Relaxed point defects in AgGaZn2S4 (I-42m)

Each is one defect in a periodic cell, named by the atoms that it adds and removes. Nearby atoms may have rearranged, and its site needn't be the most stable one. Unless it was free, the lattice is the bulk crystal's, which may come from another functional.

Ga in place of one S atom (Ag6Ga7S23Zn12, charge -2, atomic moments summing to 0.5 μB), loosely relaxed in r2SCAN:
48
Lattice="2.7768 -8.3304 -5.3182 2.7768 8.3304 -5.3182 8.3304 -2.7768 5.3182" pbc="T T T"
Zn 8.31 -0.082 -8.056
Zn 5.575 -2.699 -8.003
Zn 5.466 2.731 -8.046
S 4.3 -4.203 -6.831
S 6.866 -1.396 -6.589
S 4.165 1.262 -6.545
Ga 5.411 -5.689 -5.348
Ag 2.827 -2.851 -5.332
Ga 5.574 -0.037 -5.327
Ag 8.415 -2.818 -5.201
Ag 2.741 2.862 -5.234
S 6.845 -4.287 -3.962
S 6.897 1.278 -3.977
S 4.308 4.357 -3.974
Ga 4.144 -6.97 -3.867
S 12.339 -4.237 -3.941
S 4.287 -1.309 -3.937
S 9.887 -1.264 -3.898
Zn 5.611 2.822 -2.757
Zn 8.246 -5.564 -2.655
Zn 5.576 -2.839 -2.685
Zn 2.854 0.04 -2.673
Zn 8.345 -0.007 -2.664
Zn 11.109 -2.782 -2.574
S 4.146 1.571 -1.525
S 9.635 -9.575 -1.379
S 7.057 -7.114 -1.371
S 4.033 -4.053 -1.399
S 9.597 -4.106 -1.356
S 1.546 -1.457 -1.403
S 7.049 -1.494 -1.386
S 9.598 1.522 -1.363
S 7.068 4.076 -1.393
Ag 5.573 -5.546 -0.095
Ag 5.476 0.036 -0.087
Ag 11.055 5.481 -0.077
Ga 8.379 -8.27 0.037
Ga 8.348 -2.765 -0.004
Ga 2.865 -2.721 -0.012
Ga 8.288 2.779 0.029
S 9.56 -6.938 1.436
S 7.039 -4.054 1.352
S 4.184 -1.531 1.391
S 9.597 -1.489 1.404
S 6.984 1.486 1.358
Zn 8.308 -5.48 2.69
Zn 5.613 -2.777 2.68
Zn 8.331 0.061 2.659

Ga in place of one Ag atom (Ag5Ga7S24Zn12, charge +2), relaxed in r2SCAN:
48
Lattice="2.7768 -8.3304 -5.3182 2.7768 8.3304 -5.3182 8.3304 -2.7768 5.3182" pbc="T T T"
Zn 5.616 -2.771 -7.949
Zn 8.343 -0.083 -7.925
Zn 5.47 2.798 -7.935
S 4.255 -4.224 -6.719
S 4.258 1.281 -6.681
S 6.832 -1.292 -6.647
Ga 5.54 -5.555 -5.399
Ga 2.779 -8.321 -5.314
Ag 8.249 -2.856 -5.255
Ga 5.53 0 -5.283
Ga 11.084 -0.005 -5.254
Ag 2.777 2.776 -5.309
Ga 5.561 5.545 -5.236
S 4.15 -6.947 -4.024
S 12.508 -4.151 -4.045
S 9.782 -1.314 -3.957
S 6.844 1.303 -3.96
S 6.739 -4.351 -3.899
S 4.23 -1.289 -3.916
S 4.256 4.254 -3.922
Zn 8.344 -5.554 -2.685
Zn 8.308 0.008 -2.683
Zn 2.795 0.061 -2.686
Zn 5.572 2.763 -2.663
Zn 11.039 2.782 -2.694
Zn 8.331 5.477 -2.689
Zn 5.539 -2.759 -2.648
Zn 11.088 -2.712 -2.637
S 7.094 -7.101 -1.422
S 9.636 -4.067 -1.426
S 3.997 -4.025 -1.393
S 7.041 -1.486 -1.399
S 4.085 1.477 -1.368
S 9.633 1.473 -1.397
S 7.025 4.08 -1.366
S 9.735 -9.718 -1.289
S 1.382 -1.377 -1.272
Ag 5.549 -5.574 -0.065
Ga 8.336 -2.782 -0.055
Ga 8.343 2.771 -0.079
Ag 11.092 -5.528 0
Ag 5.625 0.031 0.026
S 7.037 -4.074 1.319
S 9.619 -1.509 1.347
S 9.607 -7.012 1.384
S 4.114 -1.476 1.389
S 7.124 1.533 1.395
Zn 8.419 0.009 2.605

Ga in place of one Ag atom (Ag5Ga7S24Zn12, charge +1, atomic moments summing to 0.7 μB), relaxed in r2SCAN:
48
Lattice="2.7768 -8.3304 -5.3182 2.7768 8.3304 -5.3182 8.3304 -2.7768 5.3182" pbc="T T T"
Zn 5.594 -2.791 -7.961
Zn 8.325 -0.036 -7.96
Zn 5.515 2.778 -7.954
S 4.26 -4.255 -6.708
S 6.837 -1.292 -6.685
S 4.257 1.283 -6.687
Ga 5.557 -5.549 -5.355
Ag 8.306 -2.8 -5.294
Ga 5.553 0.003 -5.309
Ga 11.072 0.037 -5.298
Ag 2.768 2.771 -5.3
Ag 8.326 2.767 -5.315
Ga 5.588 5.524 -5.297
S 4.223 -6.872 -3.981
S 6.805 -4.29 -3.932
S 12.419 -4.246 -3.949
S 4.262 -1.288 -3.944
S 9.808 -1.283 -3.949
S 6.839 1.285 -3.931
S 4.274 4.26 -3.944
Zn 8.326 -5.547 -2.671
Zn 5.55 -2.769 -2.658
Zn 2.801 0.023 -2.688
Zn 8.322 -0.002 -2.657
Zn 5.561 2.772 -2.658
Zn 11.085 2.766 -2.671
Zn 8.328 5.528 -2.674
Zn 11.089 -2.743 -2.64
S 9.613 -9.593 -1.371
S 7.029 -7.047 -1.403
S 4.061 -4.077 -1.393
S 9.619 -4.065 -1.395
S 1.505 -1.496 -1.367
S 7.039 -1.494 -1.383
S 4.072 1.48 -1.378
S 9.624 1.481 -1.378
S 7.037 4.07 -1.375
Ag 11.1 -5.546 -0.002
Ga 8.327 -2.782 -0.016
Ag 5.57 -0.005 0.01
Ga 8.328 2.768 -0.032
S 9.616 -7.032 1.383
S 7.048 -4.066 1.373
S 4.076 -1.494 1.388
S 9.604 -1.501 1.384
S 7.052 1.512 1.37
Zn 8.353 0.03 2.62
Ga 8.317 -2.788 5.271

Ga in place of one Zn atom (Ag6Ga7S24Zn11, charge +1), loosely relaxed in r2SCAN:
48
Lattice="2.7768 -8.3304 -5.3182 2.7768 8.3304 -5.3182 8.3304 -2.7768 5.3182" pbc="T T T"
Zn 5.546 -2.772 -7.976
Ga 5.554 2.773 -7.975
Zn 8.354 -0.028 -7.932
S 4.253 -4.257 -6.697
S 6.835 -1.285 -6.689
S 4.29 1.32 -6.72
Ga 5.558 -5.514 -5.331
Ag 2.774 -2.766 -5.314
Ag 8.331 -2.786 -5.314
Ga 5.586 0.002 -5.297
Ga 11.113 -0.044 -5.347
Ag 8.333 2.764 -5.314
Ga 5.508 5.555 -5.297
S 4.239 -6.814 -3.91
S 6.841 -4.273 -3.924
S 12.398 -4.262 -3.939
S 4.262 -1.272 -3.949
S 9.818 -1.274 -3.945
S 6.84 1.301 -3.924
S 4.253 4.256 -3.93
Zn 8.352 -5.566 -2.662
Zn 5.564 -2.764 -2.694
Zn 11.088 -2.785 -2.703
Zn 2.772 0.016 -2.666
Zn 8.321 0.001 -2.65
Zn 5.538 2.773 -2.632
Zn 11.086 2.788 -2.626
S 9.634 -9.631 -1.399
S 7.058 -7.048 -1.369
S 4.03 -4.098 -1.398
S 9.629 -4.062 -1.387
S 1.49 -1.491 -1.387
S 7.026 -1.498 -1.384
S 4.041 1.485 -1.358
S 9.616 1.483 -1.378
S 7.041 4.064 -1.385
Ga 8.331 -2.777 -0.014
Ag 0.001 -0.003 -0.001
Ag 5.554 0.002 0.01
Ag 11.094 0.001 0.01
Ga 8.33 2.783 -0.007
S 9.653 -7.078 1.401
S 7.053 -4.076 1.36
S 4.057 -1.499 1.372
S 9.614 -1.493 1.371
S 7.051 1.494 1.368
Zn 5.56 -2.792 2.647
Zn 8.339 0.006 2.641

Ga in place of one Zn atom (Ag6Ga7S24Zn11, charge -1), relaxed in r2SCAN:
48
Lattice="2.7768 -8.3304 -5.3182 2.7768 8.3304 -5.3182 8.3304 -2.7768 5.3182" pbc="T T T"
Ga 5.427 2.622 -8.107
Zn 5.571 -2.784 -7.985
S 4.315 -4.3 -6.712
S 6.82 -1.278 -6.71
S 3.995 1.065 -6.417
Ga 5.678 -5.603 -5.395
Ag 2.869 -2.776 -5.343
Ag 13.812 -2.776 -5.318
Ag 8.335 -2.731 -5.311
Ga 5.511 -0.074 -5.262
Ag 2.75 2.871 -5.251
S 4.507 -7.04 -4.189
S 6.869 -4.273 -3.961
S 6.877 1.24 -3.963
S 4.321 4.318 -3.956
S 12.376 -4.281 -3.923
S 4.308 -1.376 -3.853
S 9.857 -1.284 -3.92
Zn 5.569 -8.371 -2.693
Zn 8.27 -5.599 -2.656
Zn 2.803 -0.02 -2.666
Zn 8.373 -0.005 -2.654
Zn 5.631 2.793 -2.744
Zn 11.051 -2.864 -2.601
Zn 5.627 -2.801 -2.584
S 4.176 1.493 -1.5
S 6.946 -7.051 -1.406
S 9.545 -4.134 -1.368
S 1.486 -1.473 -1.384
S 7.105 -1.469 -1.358
S 9.611 1.521 -1.369
S 7.042 4.077 -1.374
S 9.581 -9.553 -1.33
S 4.13 -3.989 -1.33
Ga 8.27 -8.234 0.012
Ag 5.541 -5.529 0.012
Ga 8.353 -2.776 0.025
Ga 2.835 -2.723 -0.021
Ag 5.55 -0.001 -0.019
Ga 8.31 2.779 0.008
S 9.412 -6.758 1.226
S 6.985 -3.981 1.389
S 4.112 -1.481 1.4
S 9.607 -1.491 1.43
S 7.037 1.489 1.39
Zn 8.251 -5.45 2.666
Zn 5.555 -2.728 2.699
Zn 8.316 -0.002 2.691

One Ag vacancy (Ag11Ga12S48Zn24, charge -1), relaxed in r2SCAN:
95
Lattice="-8.3304 -8.3304 -5.3182 8.3304 -8.3304 -5.3182 5.5536 -5.5536 10.6363" pbc="T T T"
S 1.392 -15.263 -9.374
Zn 0.031 -13.939 -8.044
S 1.288 -17.936 -6.713
S -1.284 -15.373 -6.707
S -4.287 -12.371 -6.698
S 1.282 -12.409 -6.726
Ga 0.002 -16.658 -5.335
Ag 2.789 -13.873 -5.325
Ga 0.009 -11.116 -5.34
Ga 5.594 -11.062 -5.289
Ag 2.799 -8.331 -5.319
S -1.281 -12.394 -3.951
S 6.925 -9.73 -4.045
S 4.27 -17.965 -3.922
S 1.29 -15.373 -3.943
S 4.284 -12.377 -3.943
S -4.284 -9.822 -3.939
S 1.289 -9.826 -3.948
S -1.289 -6.839 -3.94
S 4.279 -6.835 -3.937
Zn 2.783 -16.663 -2.663
Zn 0.007 -13.881 -2.662
Zn 5.56 -13.869 -2.656
Zn -2.782 -11.102 -2.678
Zn 2.791 -11.103 -2.666
Zn 8.302 -11.044 -2.723
Zn 5.611 -8.359 -2.718
Zn -5.602 -8.285 -2.728
Zn 0.005 -8.332 -2.663
Zn 2.792 -5.543 -2.675
Zn -2.776 -5.542 -2.648
S 1.511 -18.159 -1.376
S -1.483 -15.171 -1.375
S 4.062 -15.166 -1.372
S -4.058 -12.595 -1.379
S 1.493 -12.592 -1.378
S 7.059 -12.576 -1.398
S -1.493 -9.615 -1.381
S 4.082 -9.606 -1.403
S -4.075 -7.056 -1.394
S 1.494 -7.04 -1.384
S -1.497 -4.051 -1.375
Ag 5.548 -16.677 0.005
Ga 2.767 -13.889 0.013
Ga 8.34 -13.865 -0.007
Ag -0.017 -11.119 0.014
Ag 5.553 -11.107 -0.011
Ag 11.093 -11.101 -0.004
Ga -2.794 -8.337 0.003
Ga 2.787 -8.334 -0.015
Ag -0.006 -5.54 0.002
Ag 5.544 -5.544 -0.027
Ga 2.731 -2.732 -0.03
S 4.057 -18.167 1.378
S 1.479 -15.167 1.399
S 7.05 -15.16 1.368
S -1.499 -12.612 1.399
S 4.062 -12.595 1.383
S 9.63 -12.604 1.4
S 1.497 -9.619 1.372
S 7.05 -9.614 1.376
S -1.499 -7.047 1.379
S 4.063 -7.04 1.374
S 1.489 -4.047 1.375
Zn 2.776 -5.532 2.648
Zn 2.78 -16.678 2.652
Zn 8.345 -16.651 2.664
Zn -0.06 -13.938 2.723
Zn 5.568 -13.873 2.656
Zn 11.166 -13.843 2.716
Zn -2.825 -11.169 2.723
Zn 2.761 -11.121 2.68
Zn 8.347 -11.095 2.659
Zn -0.01 -8.35 2.663
Zn 5.561 -8.325 2.654
S 4.271 -15.372 3.931
S 9.838 -15.373 3.935
S 1.262 -12.398 3.939
S 6.85 -12.382 3.947
S -1.293 -9.838 3.939
S 4.268 -9.819 3.94
S 1.284 -6.838 3.93
S 12.478 -12.484 4.057
Ag 2.758 -13.887 5.314
Ga -0.049 -11.15 5.348
Ga 5.558 -11.097 5.331
Ga 11.144 -11.148 5.291
Ag 2.76 -8.338 5.337
Ag 8.341 -8.346 5.323
Ga 5.551 -5.557 5.332
S 1.264 -9.841 6.7
S 6.827 -9.802 6.72
S 4.266 -6.842 6.705
Zn 5.579 -8.277 8.045
S 6.941 -6.955 9.377
